Relaxed surfaces of Zr2SnSr6S2O10 (P-1)

Miller indices refer to the conventional cell with roughly a = 20.7 Å, b = 5.8 Å, c = 5.8 Å, alpha = 90.0°, beta = 98.1°, gamma = 90.0°. A slab's termination, or an adsorbate's site, needn't be the most stable one. Unless it was free, the lattice is the bulk crystal's, which may come from another functional.

A (100) slab (20 O, 4 S, 2 Sn, 12 Sr and 4 Zr atoms), relaxed in r2SCAN:
42
Lattice="5.8538 0 0 0.0018 5.8485 0 0 0 32.9536" pbc="T T F"
S 2.952 2.916 7.7
S 5.797 5.833 7.699
Sr 0.02 2.911 7.871
Sr 2.875 5.842 7.912
O 0.277 2.818 10.337
O 2.605 5.774 10.36
Sr 0.077 0.091 10.604
Sr 2.801 3.009 10.606
O 4.215 1.581 12.192
O 4.498 4.523 12.162
Zr 5.801 2.912 12.369
Sn 2.914 5.834 12.387
O 1.575 4.248 12.645
O 1.315 1.312 12.664
O 3.274 0.05 14.421
Sr 2.882 2.759 14.442
O 5.431 3.02 14.443
Sr 5.841 5.682 14.437
O 1.203 1.214 16.189
O 1.661 4.141 16.215
Zr 5.819 2.907 16.477
Zr 2.893 5.831 16.477
O 4.123 1.673 16.738
O 4.581 4.6 16.765
Sr 5.797 0.132 18.516
O 0.353 2.794 18.511
Sr 2.902 3.054 18.512
O 2.51 5.764 18.533
O 4.209 1.565 20.308
O 4.469 4.502 20.289
Zr 5.837 2.902 20.585
Sn 2.872 5.828 20.567
O 1.286 1.291 20.792
O 1.57 4.233 20.762
Sr 2.983 2.804 22.347
Sr 5.707 5.723 22.35
O 3.179 0.04 22.594
O 5.507 2.996 22.616
Sr 2.911 5.82 25.042
Sr 5.764 2.903 25.083
S 2.832 2.898 25.254
S 5.842 5.829 25.254
